Relaxed surfaces of Cr2MnC2 (Pnma)

Miller indices refer to the conventional cell with roughly a = 5.5 Å, b = 2.8 Å, c = 11.6 Å. A slab's termination, or an adsorbate's site, needn't be the most stable one. Unless it was free, the lattice is the bulk crystal's, which may come from another functional.

A (101) slab (16 C, 16 Cr and 8 Mn atoms), relaxed in RPBE:
40
Lattice="2.8044 0 0 0 12.5858 0 0 0 25.5913" pbc="T T F"
C 0.701 6.025 7.72
Cr 2.103 4.693 8.162
Mn 2.103 7.288 8.178
Cr 2.103 9.907 8.827
C 0.701 11.267 8.955
C 0.701 8.442 9.176
C 0.701 3.91 9.36
Cr 2.103 12.369 9.727
Mn 0.701 1.998 9.754
Cr 0.701 5.999 9.942
Mn 2.103 8.114 10.6
Cr 2.103 3.986 10.765
Cr 0.701 10.406 10.9
C 2.103 1.882 11.16
C 2.103 6.158 11.381
Cr 0.701 0.404 11.783
C 2.103 11.512 11.847
C 0.701 8.662 12.154
Cr 0.701 5.227 12.549
Mn 0.701 2.739 12.562
Cr 2.103 7.359 13.041
Mn 2.103 9.847 13.032
C 2.103 3.924 13.436
C 0.701 1.074 13.745
Cr 2.103 12.181 13.809
C 0.701 6.428 14.21
C 0.701 10.703 14.431
Cr 2.103 2.179 14.692
Cr 0.701 8.599 14.827
Mn 0.701 4.471 14.989
Cr 2.103 6.586 15.649
Mn 2.103 10.587 15.838
Cr 0.701 0.216 15.864
C 2.103 8.675 16.232
C 2.103 4.142 16.414
C 2.103 1.317 16.636
Cr 0.701 2.678 16.764
Mn 0.701 5.296 17.411
Cr 0.701 7.891 17.429
C 2.103 6.558 17.87

A (101) slab with H added as an adsorbate (48 C, 48 Cr, 1 H and 24 Mn atoms, net moment 0.4 μB), relaxed in RPBE with the first 60 atoms held:
121
Lattice="8.4133 0 0 0 12.5858 0 0 0 25.5913" pbc="T T F"
C 0.701 6.025 6.47
C 3.506 6.025 6.47
C 6.31 6.025 6.47
Cr 2.103 4.693 6.912
Cr 4.908 4.693 6.912
Cr 7.712 4.693 6.912
Mn 2.103 7.288 6.928
Mn 4.908 7.288 6.928
Mn 7.712 7.288 6.928
Cr 2.103 9.907 7.577
Cr 4.908 9.907 7.577
Cr 7.712 9.907 7.577
C 0.701 11.267 7.705
C 3.506 11.267 7.705
C 6.31 11.267 7.705
C 0.701 8.442 7.926
C 3.506 8.442 7.926
C 6.31 8.442 7.926
C 0.701 3.91 8.11
C 3.506 3.91 8.11
C 6.31 3.91 8.11
Mn 0.701 1.998 8.504
Mn 3.506 1.998 8.504
Mn 6.31 1.998 8.504
Cr 2.103 12.369 8.477
Cr 4.908 12.369 8.477
Cr 7.712 12.369 8.477
Cr 0.701 5.999 8.692
Cr 3.506 5.999 8.692
Cr 6.31 5.999 8.692
Mn 2.103 8.114 9.35
Mn 4.908 8.114 9.35
Mn 7.712 8.114 9.35
Cr 2.103 3.986 9.515
Cr 4.908 3.986 9.515
Cr 7.712 3.986 9.515
Cr 0.701 10.406 9.65
Cr 3.506 10.406 9.65
Cr 6.31 10.406 9.65
C 2.103 1.882 9.91
C 4.908 1.882 9.91
C 7.712 1.882 9.91
C 2.103 6.158 10.131
C 4.908 6.158 10.131
C 7.712 6.158 10.131
Cr 0.701 0.404 10.533
Cr 3.506 0.404 10.533
Cr 6.31 0.404 10.533
C 2.103 11.512 10.597
C 4.908 11.512 10.597
C 7.712 11.512 10.597
C 0.701 8.662 10.904
C 3.506 8.662 10.904
C 6.31 8.662 10.904
Mn 0.701 2.739 11.312
Mn 3.506 2.739 11.312
Mn 6.31 2.739 11.312
Cr 0.701 5.227 11.299
Cr 3.506 5.227 11.299
Cr 6.31 5.227 11.299
Cr 2.099 7.355 11.789
Cr 4.912 7.355 11.789
Cr 7.712 7.361 11.79
Mn 2.103 9.846 11.768
Mn 4.908 9.846 11.768
Mn 7.712 9.853 11.784
C 2.103 3.924 12.184
C 4.908 3.924 12.184
C 7.712 3.924 12.183
C 0.703 1.073 12.497
C 3.506 1.073 12.501
C 6.308 1.073 12.497
Cr 2.114 12.178 12.571
Cr 4.897 12.178 12.571
Cr 7.712 12.185 12.564
C 0.699 6.431 12.961
C 3.506 6.426 12.957
C 6.312 6.431 12.961
C 3.506 10.661 13.114
C 0.711 10.708 13.192
C 6.3 10.708 13.192
Cr 2.107 2.177 13.441
Cr 4.904 2.177 13.441
Cr 7.712 2.183 13.438
Cr 3.506 8.589 13.548
Cr 0.705 8.616 13.577
Cr 6.306 8.616 13.577
Mn 0.699 4.477 13.738
Mn 3.506 4.478 13.737
Mn 6.312 4.477 13.738
Cr 2.102 6.583 14.399
Cr 4.909 6.583 14.399
Cr 7.712 6.593 14.399
Cr 0.703 0.239 14.616
Cr 6.308 0.239 14.616
Mn 2.132 10.589 14.595
Mn 4.879 10.589 14.595
Mn 7.712 10.602 14.587
Cr 3.506 0.26 14.668
C 2.105 8.661 14.955
C 4.906 8.661 14.955
C 7.712 8.68 14.97
C 2.101 4.176 15.161
C 4.91 4.176 15.161
C 7.712 4.175 15.167
C 7.712 1.341 15.385
C 2.098 1.362 15.396
C 4.913 1.362 15.396
Cr 0.696 2.706 15.516
Cr 3.506 2.718 15.522
Cr 6.315 2.706 15.516
H 3.506 11.313 15.625
Mn 0.701 5.316 16.172
Mn 3.506 5.32 16.168
Mn 6.31 5.316 16.172
Cr 0.702 7.911 16.176
Cr 3.506 7.918 16.168
Cr 6.309 7.911 16.176
C 2.105 6.581 16.622
C 4.906 6.581 16.622
C 7.712 6.582 16.621

A (101) slab (48 C, 48 Cr and 24 Mn atoms), relaxed in RPBE with the first 60 atoms held:
120
Lattice="8.4133 0 0 0 12.5858 0 0 0 25.5913" pbc="T T F"
C 0.701 6.025 6.47
C 3.506 6.025 6.47
C 6.31 6.025 6.47
Cr 2.103 4.693 6.912
Cr 4.908 4.693 6.912
Cr 7.712 4.693 6.912
Mn 2.103 7.288 6.928
Mn 4.908 7.288 6.928
Mn 7.712 7.288 6.928
Cr 2.103 9.907 7.577
Cr 4.908 9.907 7.577
Cr 7.712 9.907 7.577
C 0.701 11.267 7.705
C 3.506 11.267 7.705
C 6.31 11.267 7.705
C 0.701 8.442 7.926
C 3.506 8.442 7.926
C 6.31 8.442 7.926
C 0.701 3.91 8.11
C 3.506 3.91 8.11
C 6.31 3.91 8.11
Mn 0.701 1.998 8.504
Mn 3.506 1.998 8.504
Mn 6.31 1.998 8.504
Cr 2.103 12.369 8.477
Cr 4.908 12.369 8.477
Cr 7.712 12.369 8.477
Cr 0.701 5.999 8.692
Cr 3.506 5.999 8.692
Cr 6.31 5.999 8.692
Mn 2.103 8.114 9.35
Mn 4.908 8.114 9.35
Mn 7.712 8.114 9.35
Cr 2.103 3.986 9.515
Cr 4.908 3.986 9.515
Cr 7.712 3.986 9.515
Cr 0.701 10.406 9.65
Cr 3.506 10.406 9.65
Cr 6.31 10.406 9.65
C 2.103 1.882 9.91
C 4.908 1.882 9.91
C 7.712 1.882 9.91
C 2.103 6.158 10.131
C 4.908 6.158 10.131
C 7.712 6.158 10.131
Cr 0.701 0.404 10.533
Cr 3.506 0.404 10.533
Cr 6.31 0.404 10.533
C 2.103 11.512 10.597
C 4.908 11.512 10.597
C 7.712 11.512 10.597
C 0.701 8.662 10.904
C 3.506 8.662 10.904
C 6.31 8.662 10.904
Mn 0.701 2.739 11.312
Mn 3.506 2.739 11.312
Mn 6.31 2.739 11.312
Cr 0.701 5.227 11.299
Cr 3.506 5.227 11.299
Cr 6.31 5.227 11.299
Cr 2.104 7.358 11.791
Cr 4.907 7.358 11.791
Cr 7.712 7.358 11.791
Mn 2.103 9.846 11.78
Mn 4.908 9.846 11.78
Mn 7.712 9.845 11.778
C 2.103 3.923 12.184
C 4.908 3.923 12.184
C 7.712 3.923 12.184
C 0.701 1.072 12.494
C 3.506 1.071 12.494
C 6.31 1.072 12.494
Cr 2.102 12.178 12.56
Cr 4.909 12.178 12.56
Cr 7.712 12.178 12.56
C 0.701 6.429 12.959
C 3.506 6.428 12.96
C 6.31 6.429 12.959
C 0.701 10.699 13.181
C 3.506 10.701 13.184
C 6.31 10.699 13.181
Cr 2.103 2.176 13.441
Cr 4.908 2.176 13.441
Cr 7.712 2.176 13.441
Cr 0.701 8.599 13.575
Cr 3.506 8.599 13.576
Cr 6.31 8.599 13.575
Mn 0.701 4.469 13.739
Mn 3.506 4.469 13.739
Mn 6.31 4.469 13.739
Cr 2.103 6.585 14.398
Cr 4.908 6.585 14.398
Cr 7.712 6.584 14.398
Cr 0.701 0.216 14.616
Cr 3.506 0.215 14.615
Cr 6.31 0.216 14.616
Mn 2.103 10.588 14.59
Mn 4.908 10.588 14.59
Mn 7.712 10.587 14.59
C 2.103 8.674 14.978
C 4.908 8.674 14.978
C 7.712 8.672 14.977
C 2.103 4.143 15.163
C 4.908 4.143 15.163
C 7.712 4.145 15.163
C 2.103 1.318 15.385
C 4.908 1.318 15.385
C 7.712 1.319 15.386
Cr 0.701 2.679 15.513
Cr 3.506 2.679 15.513
Cr 6.31 2.679 15.513
Mn 0.701 5.298 16.161
Mn 3.506 5.299 16.161
Mn 6.31 5.298 16.161
Cr 0.701 7.892 16.177
Cr 3.506 7.893 16.178
Cr 6.31 7.892 16.177
C 2.103 6.56 16.618
C 4.908 6.56 16.618
C 7.712 6.56 16.62
